Relaxed surfaces of Th2CoGe2 (C2/m)

Miller indices refer to the conventional cell with roughly a = 10.9 Å, b = 4.1 Å, c = 11.0 Å, beta = 115.4°. A slab's termination, or an adsorbate's site, needn't be the most stable one. Unless it was free, the lattice is the bulk crystal's, which may come from another functional.

A (20-1) slab (8 Co, 16 Ge and 16 Th atoms), relaxed in r2SCAN:
40
Lattice="4.1396 0 0 0 19.9479 0 0 0 24.4552" pbc="T T F"
Ge 0 1.538 7.851
Th 0 4.52 7.911
Ge 2.07 11.512 7.851
Th 2.07 14.494 7.911
Th 0 9.364 8.397
Th 2.07 19.338 8.397
Co 2.07 2.729 8.475
Co 0 12.703 8.475
Ge 2.07 6.906 8.702
Ge 0 16.88 8.702
Ge 2.07 4.422 10.207
Ge 0 14.396 10.207
Co 2.07 8.733 10.348
Co 0 18.707 10.348
Th 0 2.129 10.823
Th 2.07 12.103 10.823
Th 0 6.674 11.103
Th 2.07 16.648 11.103
Ge 0 9.666 11.323
Ge 2.07 19.64 11.323
Ge 2.07 1.43 13.132
Ge 0 11.404 13.132
Th 2.07 4.422 13.352
Th 0 14.396 13.352
Th 2.07 8.967 13.632
Th 0 18.941 13.632
Co 0 2.362 14.108
Co 2.07 12.336 14.108
Ge 0 6.673 14.248
Ge 2.07 16.647 14.248
Ge 0 4.19 15.753
Ge 2.07 14.164 15.753
Co 0 8.366 15.98
Co 2.07 18.34 15.98
Th 2.07 1.731 16.058
Th 0 11.705 16.058
Th 2.07 6.575 16.544
Th 0 16.549 16.544
Ge 2.07 9.558 16.604
Ge 0 19.532 16.604

A (001) slab (8 Co, 16 Ge and 16 Th atoms), relaxed in r2SCAN:
40
Lattice="4.1396 0 0 0 10.9417 0 0 0 33.2687" pbc="T T F"
Th 2.07 1.94 7.897
Th 0 7.411 7.897
Ge 0 4.25 8.079
Ge 2.07 9.721 8.079
Co 0 2.42 9.691
Co 2.07 7.891 9.691
Th 2.07 5.025 10.305
Th 0 10.496 10.305
Ge 2.07 1.997 10.834
Ge 0 7.468 10.834
Ge 2.07 0.087 12.536
Ge 0 5.558 12.536
Th 0 2.528 13.091
Th 2.07 7.999 13.091
Co 2.07 5.067 13.603
Co 0 10.538 13.603
Ge 2.07 3.304 15.27
Ge 0 8.775 15.27
Th 2.07 0.264 15.542
Th 0 5.734 15.542
Th 0 2.804 17.726
Th 2.07 8.275 17.726
Ge 2.07 5.235 17.999
Ge 0 10.706 17.999
Co 2.07 3.471 19.666
Co 0 8.942 19.666
Th 2.07 0.539 20.178
Th 0 6.01 20.178
Ge 0 2.981 20.733
Ge 2.07 8.452 20.733
Ge 0 1.071 22.435
Ge 2.07 6.542 22.435
Th 2.07 3.514 22.964
Th 0 8.984 22.964
Co 2.07 0.648 23.578
Co 0 6.118 23.578
Ge 0 4.289 25.189
Ge 2.07 9.76 25.189
Th 0 1.128 25.371
Th 2.07 6.599 25.371

A (112) slab (16 Co, 32 Ge and 32 Th atoms), relaxed in r2SCAN:
80
Lattice="11.6986 0 0 -1.2308 13.6106 0 0 0 24.9993" pbc="T T F"
Ge 0.471 3.581 7.818
Ge 6.321 3.581 7.818
Ge 5.167 7.5 8.088
Ge 11.016 7.5 8.088
Th -0.193 10.886 8.112
Th 5.656 10.886 8.112
Ge 2.767 11.501 8.239
Ge 8.616 11.501 8.239
Co 0.96 13.042 8.246
Co 6.809 13.042 8.246
Th 5.072 0.754 8.35
Th 10.921 0.754 8.35
Ge 2.165 1.827 8.424
Ge 8.015 1.827 8.424
Th 3.57 4.663 8.394
Th 9.419 4.663 8.394
Co 0.847 5.731 8.741
Co 6.697 5.731 8.741
Th 2.263 8.377 8.731
Th 8.112 8.377 8.731
Co 3.54 2.261 10.39
Co 9.389 2.261 10.39
Ge 2.072 6.188 10.733
Ge 7.922 6.188 10.733
Th 0.918 13.318 10.768
Th 6.767 13.318 10.768
Th 0.803 3.389 10.949
Th 6.652 3.389 10.949
Ge 0.654 10.047 10.933
Ge 6.503 10.047 10.933
Th 5.095 7.264 11.201
Th 10.945 7.264 11.201
Ge 5.178 0.628 11.309
Ge 11.027 0.628 11.309
Ge 3.814 4.436 11.403
Ge 9.663 4.436 11.403
Th 3.625 10.945 11.505
Th 9.474 10.945 11.505
Co 2.346 8.385 11.559
Co 8.195 8.385 11.559
Co 4.978 4.868 13.44
Co 10.827 4.868 13.44
Th 3.699 2.307 13.495
Th 9.549 2.307 13.495
Ge 3.51 8.816 13.597
Ge 9.36 8.816 13.597
Ge 2.146 12.624 13.691
Ge 7.996 12.624 13.691
Th 2.229 5.988 13.798
Th 8.078 5.988 13.798
Ge 0.821 3.205 14.066
Ge 6.67 3.205 14.066
Th 0.672 9.864 14.05
Th 6.521 9.864 14.05
Th -0.674 13.545 14.232
Th 5.175 13.545 14.232
Ge -0.598 7.065 14.267
Ge 5.251 7.065 14.267
Co 3.784 10.991 14.609
Co 9.633 10.991 14.609
Th 5.061 4.875 16.268
Th 10.91 4.875 16.268
Co 0.627 7.521 16.259
Co 6.477 7.521 16.259
Th 3.754 8.59 16.605
Th 9.603 8.59 16.605
Ge -0.691 11.426 16.575
Ge 5.159 11.426 16.575
Th 2.252 12.499 16.65
Th 8.101 12.499 16.65
Co 0.515 0.211 16.753
Co 6.364 0.211 16.753
Ge 4.557 1.752 16.76
Ge 10.406 1.752 16.76
Th 1.668 2.366 16.887
Th 7.517 2.366 16.887
Ge 2.157 5.752 16.911
Ge 8.007 5.752 16.911
Ge 1.003 9.672 17.181
Ge 6.852 9.672 17.181
